Relaxed surfaces of Rh3SbTe2 (P63/mmc)

Miller indices refer to the conventional cell with roughly a = 4.3 Å, c = 15.7 Å. A slab's termination, or an adsorbate's site, needn't be the most stable one. Unless it was free, the lattice is the bulk crystal's, which may come from another functional.

A (0001) slab (6 Rh, 2 Sb and 4 Te atoms), relaxed in r2SCAN+rVV10:
12
Lattice="4.2237 0 0 -2.1118 3.6578 0 0 0 28.1286" pbc="T T F"
Te 2.112 1.219 7.139
Rh 0 0 8.145
Rh 2.112 1.219 9.753
Sb 0 2.439 10.129
Rh 0 0 11.478
Te 2.112 1.219 12.694
Te 0 2.439 15.434
Rh 0 0 16.65
Sb 2.112 1.219 18
Rh 0 2.439 18.375
Rh 0 0 19.984
Te 0 2.439 20.989
